Relaxed structures from a DFT study of interstitial Cl in amorphous InGaZnO4 of low density (4.75 g/cm³)

They can include metastable forms and reference structures, such as a clean host or a free molecule. Learned potentials proposed many of the starting structures, and made any amorphous part.

A periodic cell (ClGa24In24O96Zn24, charge -1), relaxed in r2SCAN:
169
Lattice="13.9184 0 0 0 13.9184 0 0 0 13.9184" pbc="T T T"
O 4.202 0.517 0.015
O 6.389 2.185 0.093
O 1.503 6.229 0.317
In 0.141 4.458 0.448
Ga 10.372 10.755 0.429
O 12.269 11.508 0.436
O 9.821 12.571 0.511
O 0.646 0.263 0.648
O 5.845 11.846 0.609
O 13.295 8.691 0.684
In 0.403 10.493 0.82
O 11.535 0.738 0.94
O 9.04 2.64 0.936
In 6.085 0.152 0.985
O 6.618 5.123 1.157
O 10.538 7.164 1.303
In 7.06 10.398 1.332
O 12.927 2.959 1.449
Ga 13.248 1.154 1.572
Zn 7.347 3.359 1.564
O 4.622 7.751 1.727
In 10.855 2.897 1.831
O 7.432 8.474 1.809
In 0.543 7.358 1.869
O 2.476 12.363 1.94
Zn 9.819 13.916 1.918
O 13.371 5.635 1.984
O 1.899 9.082 2.175
O 10.401 10.092 2.177
O 7.818 0.333 2.288
Zn 12.042 11.461 2.406
Zn 11.635 5.987 2.509
In 6.39 6.685 2.514
In 9.348 8.096 2.714
O 13.887 11.119 2.766
Ga 3.591 8.741 2.854
O 7.877 11.457 2.974
O 5.347 13.285 2.971
Ga 3.914 12.171 3.052
O 10.626 4.448 3.16
O 10.749 12.568 3.219
O 13.494 0.571 3.279
O 4.566 10.392 3.323
O 10.426 1.386 3.388
O 8.273 6.415 3.431
O 7.428 3.236 3.469
In 0.892 12.897 3.533
Ga 7.095 13.016 3.514
Ga 9.57 11.082 3.707
O 13.778 7.978 3.8
Zn 0.756 9.63 3.801
O 5.523 5.638 4.114
O 10.855 6.957 4.103
In 8.548 1.702 4.179
Ga 9.612 5.495 4.273
O 9.128 9.347 4.342
O 3.547 8.031 4.545
O 2.775 12.64 4.512
In 11.813 13.896 4.507
Zn 12.131 8.172 4.736
Ga 5.323 9.978 5.02
O 7.694 13.852 5.011
O 13.411 12.63 5.126
In 6.744 4.222 5.159
O 6.358 8.45 5.253
O 1.347 10.254 5.522
O 9.869 11.595 5.477
Cl 4.816 2.32 5.586
O 6.836 10.944 5.625
Ga 7.942 9.345 5.72
O 8.921 4.819 5.794
In 5.093 6.789 5.764
O 12.08 9.659 5.878
Ga 2.687 11.552 5.956
O 7.814 2.383 6.131
O 10.696 0.515 6.153
O 4.025 10.324 6.236
Zn 13.44 11.054 6.195
In 2.581 8.653 6.323
Zn 9.261 13.151 6.389
In 6.524 0.803 6.734
Ga 10.591 10.365 6.661
O 6.298 5.437 6.818
O 5.203 12.977 6.908
O 9.092 9.314 7.135
Ga 6.641 11.848 7.247
O 3.842 7.337 7.28
In 8.955 3.559 7.404
O 2.299 12.122 7.633
O 7.844 13.184 7.621
Zn 11.2 0.973 7.89
O 13.636 11.173 8.079
Zn 3.804 13.172 8.103
O 10.612 11.388 8.211
O 1.96 9.066 8.269
O 10.334 2.547 8.445
O 6.942 10.578 8.546
Ga 1.385 10.766 8.64
O 6.032 1.279 8.694
Zn 6.485 5.447 8.686
Zn 8.916 10.447 8.789
Zn 3.636 8.26 9.021
Zn 12.28 12.137 9.043
O 7.794 3.782 9.137
O 12.275 0.213 9.212
O 5.165 4.216 9.474
Ga 6.286 2.806 9.644
O 3.632 13.889 9.816
O 4.297 9.862 9.983
Zn 5.691 0.041 10.123
O 7.233 6.58 10.129
Ga 5.971 10.532 10.099
O 4.452 6.988 10.234
O 0.608 2.103 10.262
Zn 9.87 2.921 10.285
Zn 2.405 1.339 10.384
O 1.751 11.047 10.424
Ga 12.784 1.423 10.495
O 9.512 9.922 10.526
O 9.981 4.955 10.581
O 12.561 11.244 10.798
O 6.139 12.233 10.788
O 11.816 2.918 10.902
In 3.97 5.018 10.896
O 2.001 5.631 10.964
Zn 2.725 12.604 10.968
Ga 5.938 7.555 11.086
O 3.137 2.922 11.222
Ga 8.439 5.686 11.172
O 5.965 1.784 11.265
O 6.678 9.244 11.299
Ga 10.891 10.852 11.277
In 1.121 3.79 11.386
Zn 3.225 10.015 11.633
Zn 0.254 10.627 11.604
In 11.731 4.871 11.696
O 8.971 2.059 11.811
O 10.27 12.492 11.839
O 13.902 8.658 11.878
O 2.019 0.207 12.081
O 12.964 0.526 12.137
In 8.612 9.018 12.138
O 7.603 4.518 12.344
O 13.665 5.097 12.332
In 1.313 7.079 12.322
O 3.752 11.774 12.434
Ga 7.378 1.557 12.494
O 11.595 6.942 12.457
O 8.796 7.014 12.542
O 2.916 8.431 12.648
Zn 5.625 12.2 12.648
In 4.437 2.312 12.836
O 4.65 4.405 12.822
O 5.738 6.981 12.848
Ga 0.628 1.08 12.918
O 10.928 9.658 12.853
Zn 8.635 12.521 12.88
Ga 12.426 8.463 12.972
O 7.162 13.691 12.987
Zn 9.165 3.486 13.143
O 1.177 11.418 13.175
O 1.056 2.845 13.283
Ga 6.212 5.24 13.329
In 11.637 13.281 13.278
O 10.648 4.65 13.549
Ga 10.226 6.462 13.616
O 8.494 10.474 13.629
Zn 4.184 7.701 13.809
In 2.591 12.958 13.854

A periodic cell (ClGa24In24O96Zn24, charge -1), relaxed in HSE06:
169
Lattice="13.9184 0 0 0 13.9184 0 0 0 13.9184" pbc="T T T"
O 4.212 0.521 0.002
O 6.401 2.175 0.08
O 1.468 6.231 0.308
In 0.107 4.465 0.443
Ga 10.391 10.754 0.43
O 12.273 11.524 0.453
O 9.829 12.563 0.526
O 5.891 11.835 0.594
O 0.638 0.284 0.659
O 13.31 8.701 0.674
In 0.38 10.508 0.812
In 6.091 0.143 0.964
O 11.54 0.729 0.972
O 9.055 2.689 0.96
O 6.593 5.129 1.155
O 10.525 7.152 1.311
In 7.102 10.402 1.327
O 12.902 2.966 1.465
Ga 13.249 1.171 1.59
Zn 7.338 3.371 1.566
O 4.632 7.753 1.742
O 7.431 8.482 1.816
In 10.847 2.887 1.888
In 0.532 7.358 1.86
O 2.48 12.392 1.936
Zn 9.827 13.896 1.944
O 13.359 5.643 1.972
O 1.905 9.055 2.182
O 10.403 10.097 2.181
O 7.808 0.33 2.273
Zn 12.042 11.45 2.424
Zn 11.626 5.98 2.527
In 6.391 6.68 2.513
In 9.339 8.085 2.712
O 13.902 11.123 2.757
Ga 3.59 8.727 2.868
O 5.343 13.272 2.946
O 7.88 11.466 2.97
Ga 3.906 12.17 3.053
O 10.63 4.441 3.201
O 13.504 0.58 3.294
O 4.542 10.391 3.343
O 10.758 12.561 3.251
O 10.4 1.381 3.416
O 8.275 6.406 3.412
O 7.387 3.222 3.475
In 0.891 12.901 3.529
Ga 7.085 13.019 3.498
Ga 9.561 11.072 3.71
O 13.771 7.968 3.787
Zn 0.76 9.617 3.784
O 5.529 5.651 4.117
O 10.841 6.955 4.12
In 8.509 1.696 4.162
Ga 9.603 5.501 4.286
O 9.098 9.338 4.326
O 2.761 12.627 4.506
In 11.83 13.895 4.513
O 3.54 8.021 4.555
Zn 12.147 8.141 4.759
Ga 5.313 9.971 5.03
O 7.677 13.856 4.992
O 13.415 12.615 5.107
In 6.713 4.213 5.156
O 6.344 8.448 5.28
O 1.345 10.226 5.514
O 9.836 11.562 5.483
Cl 4.8 2.308 5.588
O 6.823 10.931 5.636
Ga 7.935 9.342 5.721
O 8.895 4.823 5.795
In 5.089 6.783 5.767
O 12.071 9.647 5.883
Ga 2.667 11.53 5.941
O 7.804 2.377 6.118
O 10.748 0.474 6.17
O 4.01 10.317 6.233
Zn 13.439 11.04 6.191
In 2.584 8.644 6.326
Zn 9.283 13.147 6.381
In 6.524 0.8 6.73
Ga 10.583 10.345 6.661
O 6.274 5.419 6.81
O 5.213 12.985 6.929
O 9.089 9.289 7.13
Ga 6.651 11.858 7.244
O 3.83 7.322 7.269
In 8.936 3.558 7.383
O 2.291 12.115 7.611
O 7.85 13.196 7.595
Zn 11.234 1.023 7.889
O 13.647 11.18 8.071
Zn 3.769 13.198 8.07
O 10.615 11.371 8.201
O 1.96 9.063 8.26
O 10.332 2.582 8.414
O 6.957 10.599 8.55
Ga 1.389 10.761 8.633
O 6.027 1.274 8.682
Zn 6.477 5.431 8.684
Zn 8.931 10.421 8.792
Zn 3.636 8.235 9.018
Zn 12.283 12.138 9.034
O 7.782 3.764 9.11
O 12.289 0.23 9.215
O 5.154 4.201 9.476
Ga 6.278 2.796 9.628
O 3.606 13.895 9.798
O 4.315 9.827 9.991
Zn 5.663 0.042 10.112
O 7.236 6.575 10.124
Ga 5.974 10.527 10.089
O 4.457 6.963 10.239
O 0.6 2.122 10.285
Zn 9.864 2.947 10.264
Zn 2.398 1.352 10.396
O 1.765 11.048 10.413
Ga 12.779 1.432 10.509
O 9.527 9.94 10.544
O 9.986 4.984 10.56
O 12.567 11.232 10.782
O 6.104 12.227 10.778
O 11.798 2.922 10.887
In 3.968 5.003 10.894
O 2.009 5.623 10.997
Zn 2.72 12.614 10.975
Ga 5.943 7.549 11.075
Ga 8.456 5.715 11.175
O 5.964 1.782 11.255
O 3.132 2.921 11.255
O 6.691 9.236 11.279
Ga 10.91 10.859 11.296
In 1.122 3.793 11.412
Zn 3.236 10.019 11.63
Zn 0.267 10.632 11.59
In 11.725 4.875 11.677
O 8.957 2.083 11.804
O 0.017 8.653 11.881
O 10.302 12.497 11.869
O 2.002 0.208 12.093
In 8.609 9.032 12.124
O 12.951 0.548 12.159
O 13.643 5.066 12.327
In 1.349 7.092 12.33
O 7.628 4.556 12.355
O 3.739 11.782 12.445
Ga 7.377 1.552 12.476
O 8.828 7.047 12.526
O 11.617 6.953 12.455
Zn 5.615 12.195 12.644
O 2.943 8.431 12.653
In 4.459 2.318 12.839
O 4.676 4.402 12.802
O 5.756 6.99 12.84
Ga 0.621 1.092 12.93
O 10.968 9.673 12.858
Zn 8.655 12.529 12.894
Ga 12.451 8.467 12.958
O 7.173 13.69 12.972
Zn 9.176 3.492 13.15
O 1.169 11.427 13.185
O 1.035 2.855 13.302
Ga 6.223 5.251 13.321
In 11.646 13.294 13.307
O 10.648 4.676 13.51
Ga 10.247 6.481 13.606
O 8.521 10.462 13.625
Zn 4.222 7.718 13.817
In 2.585 12.969 13.854
